Relaxed structures from a DFT study of Mg at the Σ3 (112)[1-10] symmetric tilt grain boundary in fcc Cu

They can include metastable forms and reference structures, such as a clean host or a free molecule. Learned potentials proposed many of the starting structures, and made any amorphous part.

A periodic cell (Cu231Mg), relaxed in r2SCAN with the first 20 atoms held:
232
Lattice="5.0567 6.1932 0 -5.0567 6.1932 0 0 0 42.5377" pbc="T T T"
Cu 0 0.061 0.922
Cu -1.264 4.151 0.874
Cu 1.264 4.15 0.874
Cu -2.528 6.254 0.922
Cu 0 6.254 0.922
Cu 2.528 6.254 0.922
Cu -1.264 10.344 0.874
Cu 1.264 10.344 0.874
Cu -2.529 3.63 40.982
Cu 0 3.63 40.982
Cu 2.529 3.63 40.982
Cu 0 9.823 40.982
Cu -3.793 5.758 41.424
Cu -1.264 5.758 41.424
Cu 1.264 5.758 41.424
Cu 3.793 5.758 41.424
Cu -1.264 1.926 42.401
Cu 1.264 1.926 42.401
Cu -1.264 8.119 42.401
Cu 1.264 8.119 42.401
Cu 0.001 2.335 2.022
Cu -2.527 8.528 2.022
Cu 0.001 8.529 2.022
Cu 2.53 8.529 2.022
Cu -3.791 6.598 2.961
Cu -1.262 6.598 2.961
Cu 1.266 6.598 2.961
Cu 3.794 6.598 2.961
Cu -2.525 4.514 3.219
Cu 0.003 4.514 3.219
Cu 2.531 4.514 3.219
Cu 0.003 10.708 3.219
Cu -1.262 2.567 4.203
Cu 1.267 2.567 4.203
Cu -1.261 8.76 4.203
Cu 1.267 8.76 4.203
Cu 0.002 0.531 5.031
Cu -2.527 6.724 5.031
Cu 0.002 6.724 5.031
Cu 2.53 6.724 5.031
Cu -3.791 4.661 5.537
Cu -1.263 4.661 5.537
Cu 1.265 4.661 5.537
Cu 3.794 4.661 5.537
Cu 0.001 2.635 6.388
Cu -2.527 8.829 6.388
Cu 0.001 8.829 6.388
Cu 2.529 8.829 6.388
Cu -3.793 6.763 7.153
Cu -1.264 6.763 7.152
Cu 1.264 6.763 7.152
Cu 3.792 6.763 7.152
Cu -2.53 4.706 7.786
Cu -0.002 4.706 7.786
Cu 2.527 4.705 7.786
Cu -0.002 10.899 7.786
Cu -1.266 2.658 8.572
Cu 1.262 2.658 8.572
Cu -1.266 8.851 8.572
Cu 1.262 8.851 8.572
Cu -0.003 0.595 9.311
Cu -2.531 6.788 9.311
Cu -0.002 6.788 9.311
Cu 2.526 6.788 9.311
Cu -3.797 4.731 9.998
Cu -1.268 4.731 9.997
Cu 1.26 4.731 9.998
Cu 3.788 4.731 9.998
Cu -0.004 2.676 10.759
Cu -2.532 8.87 10.758
Cu -0.004 8.87 10.759
Cu 2.524 8.87 10.758
Cu -3.798 6.811 11.486
Cu -1.269 6.811 11.486
Cu 1.259 6.811 11.488
Cu 3.787 6.811 11.488
Cu -2.535 4.751 12.191
Cu -0.006 4.751 12.191
Cu 2.522 4.751 12.192
Cu -0.006 10.944 12.191
Cu -1.271 2.695 12.951
Cu 1.258 2.695 12.95
Cu -1.27 8.889 12.95
Cu 1.258 8.889 12.951
Cu -0.007 0.637 13.668
Cu -2.536 6.83 13.664
Cu -0.007 6.83 13.668
Cu 2.521 6.831 13.669
Cu -3.801 4.77 14.376
Cu -1.273 4.769 14.376
Cu 1.256 4.77 14.375
Cu 3.785 4.77 14.375
Cu -0.009 2.713 15.154
Cu -2.537 8.907 15.152
Cu -0.008 8.906 15.154
Cu 2.52 8.907 15.156
Cu -3.799 6.853 15.841
Cu -1.277 6.853 15.841
Cu 1.255 6.854 15.847
Cu 3.783 6.853 15.847
Cu -0.011 4.786 16.548
Cu 2.518 4.789 16.547
Cu -0.009 10.98 16.548
Cu -2.538 4.787 16.55
Cu -1.277 2.734 17.383
Cu 1.254 2.737 17.375
Cu -1.276 8.93 17.375
Cu 1.255 8.927 17.383
Cu 0 0.686 17.997
Cu -2.54 6.883 18.012
Cu -0.022 6.879 17.997
Cu 2.517 6.88 18.012
Cu -3.803 4.809 18.709
Cu -1.277 4.809 18.709
Cu 1.253 4.809 18.707
Cu 3.78 4.809 18.707
Cu -0.013 2.791 19.661
Cu -2.54 8.988 19.675
Cu -0.011 8.984 19.66
Cu 2.517 8.974 19.701
Cu 1.216 6.845 20.116
Cu 3.816 6.845 20.116
Cu -3.794 6.856 20.146
Cu -1.286 6.856 20.146
Cu -1.286 4.545 21.098
Cu 1.226 4.488 21.097
Cu -1.249 10.681 21.096
Cu 1.264 10.738 21.098
Cu -1.223 2.331 22.01
Cu 1.195 8.524 22.01
Cu 1.269 2.276 22.07
Cu -1.298 8.469 22.069
Cu 0.02 0.177 22.242
Cu -0.046 6.371 22.243
Cu -2.541 6.359 22.251
Mg 2.515 6.393 22.261
Cu -2.543 4.042 23.271
Cu 2.514 4.03 23.311
Cu 0 4.08 23.275
Cu -0.028 10.273 23.275
Cu -3.804 5.943 24.301
Cu -1.282 5.943 24.301
Cu -0.022 1.857 24.375
Cu 1.226 5.94 24.353
Cu 3.801 5.939 24.353
Cu -2.544 8.026 24.439
Cu -0.009 8.049 24.375
Cu 2.513 8.046 24.453
Cu -1.276 3.747 25.467
Cu 1.245 3.732 25.484
Cu -1.276 9.925 25.484
Cu 1.244 9.94 25.467
Cu -2.543 5.745 26.356
Cu -0.03 5.739 26.38
Cu 2.514 5.74 26.374
Cu 0.001 11.932 26.38
Cu -1.274 1.626 26.767
Cu 1.25 1.626 26.777
Cu -1.279 7.819 26.777
Cu 1.246 7.819 26.767
Cu -2.543 3.635 27.663
Cu -0.016 3.633 27.672
Cu 2.514 3.635 27.676
Cu -0.012 9.826 27.672
Cu -3.799 5.708 28.469
Cu -1.283 5.708 28.468
Cu 1.249 5.708 28.465
Cu 3.782 5.708 28.465
Cu -0.011 1.579 29.055
Cu -2.539 7.774 29.06
Cu -0.011 7.772 29.055
Cu 2.517 7.773 29.051
Cu -1.277 3.63 29.86
Cu 1.252 3.63 29.863
Cu -1.274 9.823 29.863
Cu 1.254 9.823 29.86
Cu -2.538 5.704 30.616
Cu -0.011 5.704 30.612
Cu 2.519 5.704 30.61
Cu -0.009 11.897 30.611
Cu -1.273 1.575 31.281
Cu 1.255 1.575 31.284
Cu -1.272 7.768 31.284
Cu 1.256 7.768 31.281
Cu -2.537 3.637 32.05
Cu -0.009 3.637 32.051
Cu 2.52 3.637 32.051
Cu -0.007 9.83 32.051
Cu -3.8 5.706 32.785
Cu -1.271 5.705 32.785
Cu 1.257 5.706 32.783
Cu 3.785 5.706 32.783
Cu -0.006 1.579 33.484
Cu -2.534 7.772 33.485
Cu -0.005 7.772 33.484
Cu 2.522 7.772 33.483
Cu -1.27 3.644 34.245
Cu 1.258 3.644 34.245
Cu -1.27 9.837 34.245
Cu 1.259 9.837 34.245
Cu -2.533 5.71 34.965
Cu -0.004 5.71 34.964
Cu 2.524 5.71 34.964
Cu -0.005 11.903 34.964
Cu -1.268 1.586 35.673
Cu 1.26 1.586 35.674
Cu -1.268 7.779 35.674
Cu 1.261 7.779 35.673
Cu -0.003 3.651 36.45
Cu 2.525 3.651 36.45
Cu -2.532 3.651 36.451
Cu -0.003 9.844 36.45
Cu -3.795 5.712 37.142
Cu -1.266 5.712 37.142
Cu 1.262 5.712 37.142
Cu 3.79 5.712 37.142
Cu -0.001 1.593 37.851
Cu -2.53 7.786 37.85
Cu -0.001 7.786 37.85
Cu 2.527 7.786 37.85
Cu -1.265 3.657 38.677
Cu 1.263 3.657 38.677
Cu -1.265 9.851 38.676
Cu 1.263 9.851 38.677
Cu -2.529 5.711 39.306
Cu 0 5.711 39.306
Cu 2.528 5.711 39.306
Cu 0 11.904 39.306
Cu -1.263 1.601 40.013
Cu 1.265 1.601 40.013
Cu -1.263 7.795 40.012
Cu 1.265 7.795 40.012

A slab (Cu231Mg), relaxed in r2SCAN with the first 20 atoms held:
232
Lattice="5.0567 6.1932 0 -5.0567 6.1932 0 0 0 54.39" pbc="T T F"
Cu -2.526 3.67 26.237
Cu 0.003 3.67 26.237
Cu 2.531 3.67 26.237
Cu 0.003 9.863 26.237
Cu -3.79 5.796 26.675
Cu -1.262 5.796 26.675
Cu 1.267 5.796 26.675
Cu 3.795 5.796 26.675
Cu -1.262 1.969 27.656
Cu 1.267 1.969 27.656
Cu -1.262 8.162 27.656
Cu 1.267 8.162 27.656
Cu 0.003 0.103 28.703
Cu -1.262 4.193 28.675
Cu 1.267 4.193 28.675
Cu -2.526 6.297 28.703
Cu 0.003 6.297 28.703
Cu 2.531 6.297 28.703
Cu -1.262 10.386 28.675
Cu 1.267 10.386 28.675
Cu -1.274 3.774 6.474
Cu 1.255 3.774 6.474
Cu -1.274 9.967 6.474
Cu 1.255 9.967 6.474
Cu -2.538 5.8 7.102
Cu -0.01 5.801 7.102
Cu 2.519 5.8 7.102
Cu -0.01 11.994 7.102
Cu -1.275 1.651 7.757
Cu 1.254 1.651 7.758
Cu -1.275 7.844 7.758
Cu 1.254 7.844 7.757
Cu -2.539 3.702 8.557
Cu -0.01 3.702 8.557
Cu 2.518 3.702 8.557
Cu -0.01 9.896 8.557
Cu -3.802 5.802 9.27
Cu -1.274 5.802 9.269
Cu 1.254 5.803 9.269
Cu 3.783 5.803 9.269
Cu -0.009 1.666 9.988
Cu -2.537 7.859 9.988
Cu -0.009 7.859 9.987
Cu 2.519 7.859 9.987
Cu -1.273 3.735 10.726
Cu 1.256 3.735 10.726
Cu -1.272 9.928 10.726
Cu 1.256 9.928 10.726
Cu -2.535 5.799 11.456
Cu -0.007 5.799 11.455
Cu 2.522 5.799 11.455
Cu -0.007 11.992 11.456
Cu -1.271 1.668 12.181
Cu 1.258 1.669 12.18
Cu -1.27 7.862 12.181
Cu 1.258 7.862 12.181
Cu -2.535 3.732 12.915
Cu -0.006 3.732 12.915
Cu 2.522 3.732 12.914
Cu -0.006 9.925 12.914
Cu -3.798 5.797 13.646
Cu -1.27 5.796 13.646
Cu 1.259 5.796 13.646
Cu 3.787 5.797 13.646
Cu -0.004 1.666 14.373
Cu -2.533 7.859 14.372
Cu -0.004 7.859 14.373
Cu 2.524 7.859 14.373
Cu -1.268 3.729 15.103
Cu 1.261 3.729 15.103
Cu -1.268 9.922 15.103
Cu 1.261 9.922 15.104
Cu -2.531 5.792 15.834
Cu -0.003 5.792 15.834
Cu 2.526 5.792 15.834
Cu -0.003 11.985 15.834
Cu -1.267 1.663 16.561
Cu 1.262 1.663 16.561
Cu -1.266 7.856 16.561
Cu 1.262 7.856 16.561
Cu -2.53 3.725 17.297
Cu -0.002 3.725 17.297
Cu 2.526 3.725 17.297
Cu -0.002 9.919 17.297
Cu -3.793 5.787 18.023
Cu -1.265 5.787 18.023
Cu 1.263 5.787 18.024
Cu 3.792 5.787 18.024
Cu 0 1.659 18.746
Cu -2.528 7.852 18.746
Cu 0 7.852 18.746
Cu 2.529 7.852 18.746
Cu -1.264 3.722 19.495
Cu 1.265 3.722 19.495
Cu -1.264 9.915 19.496
Cu 1.265 9.915 19.495
Cu -2.528 5.783 20.211
Cu 0.001 5.783 20.211
Cu 2.529 5.783 20.211
Cu 0.001 11.976 20.211
Cu -1.263 1.655 20.929
Cu 1.266 1.655 20.929
Cu -1.263 7.849 20.929
Cu 1.266 7.849 20.929
Cu -2.527 3.717 21.702
Cu 0.002 3.716 21.702
Cu 2.53 3.717 21.702
Cu 0.002 9.91 21.702
Cu -3.79 5.774 22.392
Cu -1.261 5.774 22.392
Cu 1.267 5.774 22.392
Cu 3.795 5.774 22.392
Cu 0.003 1.652 23.104
Cu -2.525 7.845 23.104
Cu 0.003 7.845 23.105
Cu 2.532 7.845 23.104
Cu -1.261 3.711 23.931
Cu 1.267 3.711 23.931
Cu -1.261 9.904 23.931
Cu 1.268 9.905 23.931
Cu -2.525 5.763 24.555
Cu 0.004 5.763 24.556
Cu 2.532 5.763 24.555
Cu 0.004 11.956 24.555
Cu -1.259 1.648 25.266
Cu 1.269 1.648 25.266
Cu -1.259 7.842 25.266
Cu 1.269 7.842 25.266
Cu 0.004 2.364 29.819
Cu -2.525 8.557 29.819
Cu 0.004 8.557 29.819
Cu 2.532 8.557 29.819
Cu -3.789 6.606 30.742
Cu -1.26 6.606 30.741
Cu 1.268 6.606 30.742
Cu 3.796 6.606 30.742
Cu -2.524 4.522 31.042
Cu 0.005 4.522 31.042
Cu 2.533 4.522 31.041
Cu 0.005 10.715 31.041
Cu -1.26 2.553 32.005
Cu 1.269 2.553 32.005
Cu -1.26 8.746 32.005
Cu 1.268 8.746 32.005
Cu 0.003 0.498 32.819
Cu -2.525 6.691 32.819
Cu 0.003 6.691 32.819
Cu 2.531 6.691 32.819
Cu -1.262 4.628 33.36
Cu 1.266 4.628 33.359
Cu -1.262 10.821 33.358
Cu 1.266 10.821 33.359
Cu 0.001 2.591 34.193
Cu -2.527 8.783 34.193
Cu 0.002 8.784 34.193
Cu 2.53 8.784 34.193
Cu -3.792 6.713 34.95
Cu -1.263 6.712 34.949
Cu 1.265 6.713 34.95
Cu 3.793 6.713 34.95
Cu -2.529 4.652 35.603
Cu -0.001 4.652 35.603
Cu 2.528 4.652 35.602
Cu -0.001 10.845 35.602
Cu -1.266 2.597 36.379
Cu 1.263 2.597 36.378
Cu -1.265 8.79 36.377
Cu 1.263 8.79 36.378
Cu -0.002 0.529 37.116
Cu -2.531 6.722 37.116
Cu -0.004 6.722 37.116
Cu 2.525 6.723 37.116
Cu -3.797 4.662 37.815
Cu -1.269 4.662 37.816
Cu 1.26 4.662 37.815
Cu 3.789 4.662 37.813
Cu -0.003 2.602 38.564
Cu -2.532 8.795 38.562
Cu -0.004 8.795 38.562
Cu 2.524 8.795 38.564
Cu -3.795 6.73 39.297
Cu -1.269 6.73 39.301
Cu 1.257 6.73 39.297
Cu 3.788 6.73 39.294
Cu -2.535 4.669 40.015
Cu -0.005 4.669 40.015
Cu 2.523 4.668 40.013
Cu -0.007 10.861 40.013
Cu -1.271 2.608 40.747
Cu 1.26 2.608 40.748
Cu -1.271 8.8 40.748
Cu 1.254 8.801 40.748
Cu -0.006 0.542 41.474
Cu -2.535 6.736 41.488
Cu -0.01 6.736 41.488
Cu 2.518 6.736 41.474
Cu -3.805 4.674 42.209
Cu -1.272 4.675 42.211
Cu 1.26 4.674 42.209
Cu 3.784 4.67 42.209
Cu -0.004 2.611 42.931
Cu -2.534 8.805 42.944
Cu -0.012 8.805 42.943
Cu 2.515 8.804 42.931
Cu 3.783 6.732 43.646
Cu -3.802 6.742 43.669
Cu -1.274 6.74 43.687
Cu 1.255 6.742 43.668
Cu -2.549 4.674 44.394
Cu -0.001 4.674 44.395
Cu 2.52 4.667 44.412
Cu -0.012 10.861 44.412
Cu -1.276 2.599 45.095
Cu 1.253 2.618 45.129
Cu -1.276 8.805 45.143
Cu 1.252 8.811 45.129
Cu -0.021 0.519 45.814
Cu 2.525 6.713 45.814
Cu -2.534 6.714 45.868
Cu -0.019 6.714 45.868
Cu -1.278 4.632 46.553
Cu 3.779 4.661 46.65
Cu -3.797 4.679 46.656
Cu 1.242 4.679 46.657
Cu -0.024 2.642 47.285
Cu -2.547 8.808 47.3
Cu -0.006 8.808 47.3
Cu 2.528 8.836 47.286
Cu -3.884 6.815 47.91
Cu 1.331 6.816 47.911
Cu 3.78 6.799 47.911
Mg -1.276 6.607 48.278

A slab (Cu231Mg), relaxed in r2SCAN with the first 20 atoms held:
232
Lattice="5.0567 6.1932 0 -5.0567 6.1932 0 0 0 54.39" pbc="T T F"
Cu -2.526 3.67 26.237
Cu 0.003 3.67 26.237
Cu 2.531 3.67 26.237
Cu 0.003 9.863 26.237
Cu -3.79 5.796 26.675
Cu -1.262 5.796 26.675
Cu 1.267 5.796 26.675
Cu 3.795 5.796 26.675
Cu -1.262 1.969 27.656
Cu 1.267 1.969 27.656
Cu -1.262 8.162 27.656
Cu 1.267 8.162 27.656
Cu 0.003 0.103 28.703
Cu -1.262 4.193 28.675
Cu 1.267 4.193 28.675
Cu -2.526 6.297 28.703
Cu 0.003 6.297 28.703
Cu 2.531 6.297 28.703
Cu -1.262 10.386 28.675
Cu 1.267 10.386 28.675
Cu -1.277 3.773 6.471
Cu 1.252 3.773 6.471
Cu -1.276 9.967 6.471
Cu 1.252 9.967 6.471
Cu -2.541 5.8 7.099
Cu -0.013 5.8 7.099
Cu 2.516 5.8 7.099
Cu -0.012 11.994 7.099
Cu -1.277 1.65 7.755
Cu 1.251 1.65 7.755
Cu -1.277 7.844 7.755
Cu 1.251 7.844 7.755
Cu -2.541 3.702 8.555
Cu -0.013 3.702 8.555
Cu 2.515 3.702 8.555
Cu -0.013 9.895 8.555
Cu -3.805 5.802 9.267
Cu -1.277 5.802 9.267
Cu 1.251 5.802 9.267
Cu 3.78 5.802 9.267
Cu -0.012 1.665 9.986
Cu -2.54 7.859 9.986
Cu -0.012 7.859 9.986
Cu 2.517 7.859 9.986
Cu -1.275 3.735 10.724
Cu 1.253 3.735 10.724
Cu -1.275 9.928 10.724
Cu 1.253 9.928 10.724
Cu -2.538 5.799 11.454
Cu -0.01 5.799 11.454
Cu 2.519 5.799 11.454
Cu -0.01 11.992 11.454
Cu -1.273 1.669 12.179
Cu 1.255 1.669 12.179
Cu -1.273 7.862 12.179
Cu 1.255 7.862 12.179
Cu -2.537 3.732 12.913
Cu -0.009 3.732 12.913
Cu 2.519 3.732 12.913
Cu -0.009 9.925 12.913
Cu -3.801 5.797 13.645
Cu -1.273 5.797 13.645
Cu 1.256 5.797 13.645
Cu 3.784 5.797 13.645
Cu -0.007 1.666 14.372
Cu -2.536 7.859 14.372
Cu -0.007 7.859 14.372
Cu 2.521 7.859 14.371
Cu -1.27 3.729 15.102
Cu 1.258 3.729 15.102
Cu -1.27 9.922 15.102
Cu 1.258 9.922 15.102
Cu -2.534 5.792 15.833
Cu -0.006 5.792 15.833
Cu 2.523 5.792 15.833
Cu -0.005 11.985 15.833
Cu -1.269 1.663 16.56
Cu 1.259 1.663 16.56
Cu -1.269 7.856 16.56
Cu 1.259 7.856 16.56
Cu -2.533 3.725 17.296
Cu -0.005 3.725 17.296
Cu 2.524 3.725 17.296
Cu -0.005 9.919 17.296
Cu -3.796 5.787 18.023
Cu -1.268 5.787 18.023
Cu 1.261 5.787 18.023
Cu 3.789 5.787 18.023
Cu -0.002 1.659 18.746
Cu -2.531 7.852 18.746
Cu -0.003 7.852 18.746
Cu 2.526 7.852 18.746
Cu -1.266 3.722 19.495
Cu 1.262 3.722 19.495
Cu -1.266 9.915 19.495
Cu 1.262 9.915 19.495
Cu -2.53 5.783 20.211
Cu -0.002 5.783 20.211
Cu 2.527 5.783 20.211
Cu -0.001 11.976 20.211
Cu -1.265 1.655 20.929
Cu 1.264 1.655 20.929
Cu -1.265 7.849 20.929
Cu 1.264 7.849 20.929
Cu -2.528 3.717 21.702
Cu 0 3.717 21.702
Cu 2.528 3.717 21.702
Cu 0 9.91 21.702
Cu -3.792 5.774 22.392
Cu -1.263 5.774 22.392
Cu 1.265 5.774 22.392
Cu 3.793 5.774 22.392
Cu 0.002 1.652 23.104
Cu -2.527 7.845 23.104
Cu 0.002 7.845 23.104
Cu 2.53 7.845 23.104
Cu -1.262 3.711 23.931
Cu 1.266 3.711 23.931
Cu -1.262 9.904 23.931
Cu 1.266 9.904 23.931
Cu -2.526 5.763 24.555
Cu 0.003 5.763 24.556
Cu 2.531 5.763 24.555
Cu 0.002 11.956 24.555
Cu -1.26 1.648 25.266
Cu 1.268 1.648 25.266
Cu -1.26 7.841 25.266
Cu 1.268 7.841 25.266
Cu 0.004 2.363 29.819
Cu -2.524 8.556 29.82
Cu 0.004 8.556 29.819
Cu 2.532 8.556 29.82
Cu -3.789 6.604 30.742
Cu -1.26 6.604 30.742
Cu 1.268 6.604 30.742
Cu 3.796 6.604 30.742
Cu -2.523 4.52 31.044
Cu 0.005 4.52 31.043
Cu 2.533 4.52 31.043
Cu 0.005 10.714 31.043
Cu -1.259 2.55 32.006
Cu 1.269 2.55 32.006
Cu -1.259 8.743 32.006
Cu 1.269 8.743 32.006
Cu 0.004 0.494 32.82
Cu -2.525 6.687 32.82
Cu 0.004 6.687 32.82
Cu 2.532 6.687 32.82
Cu -1.261 4.624 33.361
Cu 1.267 4.624 33.361
Cu -1.261 10.817 33.36
Cu 1.267 10.817 33.361
Cu 0.003 2.586 34.195
Cu -2.526 8.779 34.194
Cu 0.002 8.779 34.195
Cu 2.531 8.779 34.195
Cu -3.791 6.707 34.951
Cu -1.263 6.707 34.951
Cu 1.266 6.708 34.951
Cu 3.794 6.708 34.951
Cu -2.528 4.646 35.604
Cu 0 4.647 35.604
Cu 2.529 4.647 35.603
Cu 0 10.84 35.604
Cu -1.264 2.591 36.381
Cu 1.264 2.591 36.38
Cu -1.264 8.784 36.38
Cu 1.264 8.784 36.381
Cu -0.002 0.523 37.118
Cu -2.53 6.716 37.119
Cu -0.002 6.716 37.118
Cu 2.527 6.716 37.118
Cu -3.795 4.655 37.817
Cu -1.267 4.655 37.817
Cu 1.261 4.655 37.816
Cu 3.79 4.655 37.816
Cu -0.002 2.594 38.566
Cu -2.531 8.787 38.566
Cu -0.003 8.788 38.566
Cu 2.526 8.788 38.567
Cu -3.795 6.722 39.301
Cu -1.268 6.723 39.301
Cu 1.26 6.723 39.299
Cu 3.79 6.723 39.3
Cu -2.533 4.661 40.018
Cu -0.004 4.66 40.016
Cu 2.524 4.66 40.015
Cu -0.005 10.853 40.016
Cu -1.268 2.6 40.751
Cu 1.26 2.599 40.754
Cu -1.271 8.792 40.754
Cu 1.257 8.793 40.751
Cu -0.005 0.533 41.486
Cu -2.535 6.729 41.489
Cu -0.008 6.726 41.486
Cu 2.522 6.726 41.48
Cu -3.8 4.665 42.213
Cu -1.271 4.665 42.213
Cu 1.259 4.662 42.209
Cu 3.784 4.663 42.209
Cu -0.003 2.6 42.942
Cu -0.011 8.793 42.942
Cu 2.521 8.792 42.935
Cu -2.535 8.797 42.953
Cu -3.797 6.736 43.68
Cu -1.275 6.735 43.68
Cu 1.256 6.726 43.666
Cu 3.785 6.726 43.666
Cu -2.537 4.662 44.401
Cu -0.009 4.657 44.399
Cu 2.519 4.659 44.407
Cu -0.008 10.85 44.399
Cu -1.274 2.601 45.116
Cu 1.254 8.794 45.116
Cu 1.269 2.61 45.162
Cu -1.289 8.803 45.162
Cu -0.001 0.514 45.833
Cu -0.02 6.707 45.833
Cu 2.518 6.702 45.834
Cu -2.539 6.706 45.864
Cu -1.285 4.629 46.622
Cu 1.224 4.664 46.612
Cu 1.262 10.822 46.621
Cu -1.246 10.858 46.612
Cu -0.05 2.579 47.296
Cu 0.029 8.773 47.296
Cu 2.518 8.779 47.296
Cu -3.825 6.706 47.938
Cu -1.252 6.707 47.939
Cu 1.263 6.742 47.931
Cu 3.773 6.742 47.931
Mg -2.539 8.982 47.88
